Relaxed structures: Fm-3m TiN(100) on Fm-3m Cu(100)

9 cells of TiN(100) on 13 of Cu(100), with [01-1] along [015]; the film is strained by +1.4% and +1.4% in the plane and −0.3% along its normal. The learned potential PET-MAD placed the film on the substrate, for up to three pairs of terminations. DFT then relaxed up to 6 Å on each side of the interface, with the rest of the substrate held and the rest of the film rigid, and the same atoms of each slab alone.

The interface (91 Cu, 54 N and 54 Ti atoms), relaxed in r2SCAN+rVV10:
199
Lattice="-7.5718 -5.0479 0 5.0479 -7.5718 0 0 0 38.4" pbc="T T F"
Cu -2.524 -10.097 7.513
Cu 0 -10.097 7.513
Cu -5.048 -7.573 7.513
Cu -2.524 -7.573 7.513
Cu 0 -7.573 7.513
Cu 2.524 -7.573 7.513
Cu -5.048 -5.049 7.513
Cu -2.524 -5.049 7.513
Cu 0 -5.049 7.513
Cu 2.524 -5.049 7.513
Cu -2.524 -2.525 7.513
Cu 0 -2.525 7.513
Cu 0 -0.001 7.513
Cu -1.263 -11.359 9.231
Cu -3.787 -8.835 9.231
Cu -1.263 -8.835 9.231
Cu 1.261 -8.835 9.231
Cu -6.31 -6.311 9.231
Cu -3.787 -6.311 9.231
Cu -1.263 -6.311 9.231
Cu 1.261 -6.311 9.231
Cu 3.785 -6.311 9.231
Cu -3.787 -3.787 9.231
Cu -1.263 -3.787 9.231
Cu 1.261 -3.787 9.231
Cu -1.263 -1.263 9.231
Cu -2.523 -10.095 11.008
Cu 0.001 -10.095 11.008
Cu -5.047 -7.571 11.008
Cu -2.523 -7.571 11.008
Cu 0.001 -7.571 11.008
Cu 2.525 -7.571 11.008
Cu -7.571 -5.047 11.008
Cu -5.047 -5.047 11.008
Cu -2.523 -5.047 11.008
Cu 0.001 -5.047 11.008
Cu 2.525 -5.047 11.008
Cu -2.523 -2.523 11.008
Cu 0.001 -2.523 11.008
Cu -1.262 -11.358 12.762
Cu -3.786 -8.834 12.762
Cu -1.262 -8.834 12.762
Cu 1.262 -8.834 12.762
Cu -6.31 -6.31 12.762
Cu -3.786 -6.31 12.762
Cu -1.262 -6.31 12.762
Cu 1.262 -6.31 12.762
Cu 3.786 -6.31 12.762
Cu -3.786 -3.786 12.762
Cu -1.262 -3.786 12.762
Cu 1.262 -3.786 12.762
Cu -1.262 -1.262 12.762
Cu -2.516 -12.609 14.529
Cu -2.537 -10.092 14.541
Cu 0.011 -10.1 14.527
Cu -5.057 -7.564 14.525
Cu -2.508 -7.578 14.541
Cu -0.003 -7.569 14.541
Cu 2.522 -7.575 14.544
Cu -2.528 -5.056 14.524
Cu 2.527 -5.056 14.544
Cu -5.052 -5.047 14.545
Cu 0.009 -5.044 14.542
Cu -2.518 -2.506 14.542
Cu -0.004 -2.536 14.54
Cu -1.263 -11.325 16.304
Cu -1.228 -8.863 16.304
Cu -3.82 -8.81 16.293
Cu 1.238 -8.836 16.33
Cu -6.335 -6.313 16.304
Cu -3.781 -6.33 16.288
Cu -1.266 -6.286 16.32
Cu 1.262 -6.318 16.307
Cu 3.8 -6.334 16.332
Cu -3.758 -3.783 16.289
Cu -1.283 -3.819 16.293
Cu 1.288 -3.77 16.323
Cu -1.23 -1.226 16.302
Cu -2.531 -7.597 17.941
Cu -5.035 -5.044 17.853
Cu -2.488 -2.528 17.949
Cu -2.532 -10.052 17.986
Cu 0.005 -5.027 18.023
Cu 2.538 -5.046 18.024
Cu -0.033 -2.53 17.979
Cu -0.034 -7.573 18.058
Cu 2.531 -7.596 18.051
Cu -2.432 -12.54 18.263
Cu 0.09 -10.167 18.268
Cu -5.108 -7.488 18.278
Cu -2.583 -5.118 18.283
N -2.042 -12.182 20.359
N 0.479 -10.463 20.358
N -3.703 -9.645 20.423
N 3.017 -8.793 20.426
Ti 0.968 -8.379 20.445
N -1.175 -7.948 20.419
Ti -3.291 -7.572 20.446
N -5.373 -7.132 20.359
Ti 3.442 -6.644 20.444
Ti -0.76 -5.902 20.446
N -2.85 -5.413 20.359
Ti -4.967 -5.003 20.415
Ti 1.709 -4.176 20.445
N -0.334 -3.748 20.419
Ti -2.395 -3.328 20.445
Ti -1.603 -10.019 20.453
N 1.344 -6.271 20.463
Ti 0.053 -1.64 20.453
N -4.967 -5.01 22.443
Ti -2.016 -12.16 22.495
Ti 0.504 -10.487 22.495
N -1.6 -10.058 22.467
Ti -3.71 -9.635 22.515
Ti 3.027 -8.791 22.514
N 0.926 -8.377 22.471
Ti -1.178 -7.956 22.515
N -3.286 -7.534 22.464
Ti -5.386 -7.106 22.495
N 3.447 -6.689 22.471
Ti 1.344 -6.274 22.516
N -0.762 -5.855 22.471
Ti -2.873 -5.431 22.494
N 1.759 -4.168 22.471
Ti -0.343 -3.752 22.517
N -2.443 -3.329 22.464
N 0.082 -1.643 22.467
N -2.021 -12.16 24.592
N 0.503 -10.479 24.592
Ti -1.6 -10.058 24.577
N -3.705 -9.636 24.606
N 3.028 -8.795 24.606
Ti 0.922 -8.377 24.578
N -1.18 -7.955 24.606
Ti -3.284 -7.533 24.575
N -5.388 -7.112 24.592
Ti 3.449 -6.692 24.579
N 1.343 -6.272 24.611
Ti -0.762 -5.85 24.578
N -2.864 -5.431 24.591
Ti -4.966 -5.01 24.566
Ti 1.764 -4.166 24.578
N -0.34 -3.748 24.606
Ti -2.443 -3.328 24.576
Ti 0.083 -1.645 24.576
Ti -2.023 -12.161 26.688
Ti 0.501 -10.478 26.688
N -1.599 -10.057 26.661
Ti -3.705 -9.637 26.688
Ti 3.025 -8.795 26.688
N 0.925 -8.375 26.661
Ti -1.181 -7.954 26.688
N -3.282 -7.534 26.661
Ti -5.388 -7.113 26.688
N 3.449 -6.692 26.661
Ti 1.343 -6.271 26.688
N -0.758 -5.851 26.661
Ti -2.864 -5.43 26.688
N -4.965 -5.01 26.661
N 1.766 -4.168 26.661
Ti -0.34 -3.748 26.688
N -2.441 -3.327 26.661
N 0.083 -1.644 26.661
N -2.02 -12.162 28.78
N 0.504 -10.48 28.78
Ti -1.601 -10.059 28.76
N -3.703 -9.638 28.78
N 3.027 -8.797 28.78
Ti 0.923 -8.377 28.76
N -1.179 -7.956 28.78
Ti -3.284 -7.535 28.76
N -5.386 -7.114 28.78
Ti 3.447 -6.694 28.76
N 1.345 -6.273 28.78
Ti -0.76 -5.853 28.76
N -2.862 -5.432 28.78
Ti -4.966 -5.011 28.76
Ti 1.764 -4.17 28.76
N -0.338 -3.749 28.78
Ti -2.442 -3.329 28.76
Ti 0.082 -1.646 28.76
Ti -2.02 -12.163 30.747
Ti 0.504 -10.481 30.747
Ti -3.702 -9.639 30.747
Ti 3.028 -8.798 30.747
Ti -1.178 -7.957 30.747
Ti -5.385 -7.116 30.747
Ti 1.345 -6.274 30.747
Ti -2.861 -5.433 30.747
Ti -0.337 -3.75 30.747
N -1.598 -10.057 30.916
N 0.926 -8.375 30.916
N -3.28 -7.534 30.916
N 3.45 -6.692 30.916
N -0.756 -5.851 30.916
N -4.963 -5.01 30.916
N 1.767 -4.168 30.916
N -2.439 -3.327 30.916
N 0.085 -1.644 30.916

The strained slab of Fm-3m TiN(100) alone (54 N and 54 Ti atoms), relaxed in r2SCAN+rVV10:
108
Lattice="-7.5718 -5.0479 0 5.0479 -7.5718 0 0 0 24" pbc="T T F"
N -2.016 -12.156 6.738
N 0.508 -10.474 6.738
N -3.699 -9.632 6.738
N 3.032 -8.791 6.738
N -1.175 -7.95 6.738
N -5.381 -7.108 6.738
N 1.349 -6.267 6.738
N -2.858 -5.426 6.738
N -0.334 -3.743 6.738
Ti -1.596 -10.053 6.896
Ti 0.928 -8.37 6.896
Ti -3.279 -7.529 6.896
Ti 3.452 -6.688 6.896
Ti -0.754 -5.846 6.896
Ti -4.961 -5.005 6.896
Ti 1.77 -4.164 6.896
Ti -2.437 -3.322 6.896
Ti 0.087 -1.64 6.896
N -1.596 -10.053 8.85
N 0.928 -8.37 8.85
N -3.278 -7.529 8.85
N 3.452 -6.687 8.85
N -0.754 -5.846 8.85
N -4.961 -5.005 8.85
N 1.77 -4.164 8.85
N -2.437 -3.322 8.85
N 0.087 -1.64 8.85
Ti -2.016 -12.156 8.91
Ti 0.508 -10.473 8.91
Ti -3.699 -9.632 8.91
Ti 3.031 -8.791 8.91
Ti -1.175 -7.95 8.91
Ti -5.381 -7.108 8.91
Ti 1.349 -6.267 8.91
Ti -2.858 -5.426 8.91
Ti -0.333 -3.743 8.91
Ti -1.595 -10.053 10.949
Ti 0.929 -8.37 10.949
Ti -3.278 -7.529 10.949
Ti 3.453 -6.688 10.949
Ti -0.754 -5.846 10.949
Ti -4.961 -5.005 10.949
Ti 1.77 -4.163 10.949
Ti -2.436 -3.322 10.949
Ti 0.087 -1.64 10.948
N -2.016 -12.156 10.987
N 0.508 -10.473 10.987
N -3.699 -9.632 10.987
N 3.032 -8.791 10.987
N -1.175 -7.949 10.986
N -5.381 -7.108 10.986
N 1.349 -6.267 10.987
N -2.857 -5.425 10.986
N -0.333 -3.743 10.987
N -1.594 -10.053 13.039
N 0.93 -8.37 13.039
N -3.276 -7.529 13.039
N 3.454 -6.688 13.039
N -0.752 -5.846 13.039
N -4.959 -5.005 13.039
N 1.771 -4.164 13.039
N -2.435 -3.322 13.039
N 0.089 -1.64 13.039
Ti -2.017 -12.156 13.066
Ti 0.507 -10.473 13.066
Ti -3.7 -9.632 13.066
Ti 3.031 -8.791 13.066
Ti -1.176 -7.949 13.066
Ti -5.382 -7.108 13.066
Ti 1.348 -6.267 13.066
Ti -2.858 -5.425 13.066
Ti -0.335 -3.743 13.066
Ti -1.596 -10.055 15.138
Ti 0.928 -8.372 15.138
Ti -3.278 -7.531 15.138
Ti 3.452 -6.689 15.138
Ti -0.754 -5.848 15.138
Ti -4.961 -5.007 15.138
Ti 1.77 -4.166 15.138
Ti -2.437 -3.324 15.138
Ti 0.087 -1.642 15.138
N -2.015 -12.158 15.158
N 0.509 -10.475 15.158
N -3.698 -9.634 15.158
N 3.033 -8.792 15.158
N -1.174 -7.951 15.158
N -5.38 -7.11 15.158
N 1.35 -6.269 15.158
N -2.856 -5.427 15.158
N -0.332 -3.744 15.158
Ti -2.014 -12.159 17.126
Ti 0.51 -10.476 17.126
Ti -3.697 -9.635 17.126
Ti 3.034 -8.793 17.126
Ti -1.173 -7.952 17.126
Ti -5.38 -7.111 17.126
Ti 1.351 -6.269 17.126
Ti -2.856 -5.428 17.126
Ti -0.332 -3.746 17.126
N -1.592 -10.053 17.294
N 0.931 -8.37 17.294
N -3.275 -7.529 17.294
N 3.455 -6.688 17.294
N -0.751 -5.846 17.294
N -4.958 -5.005 17.294
N 1.773 -4.164 17.294
N -2.434 -3.322 17.294
N 0.09 -1.64 17.294
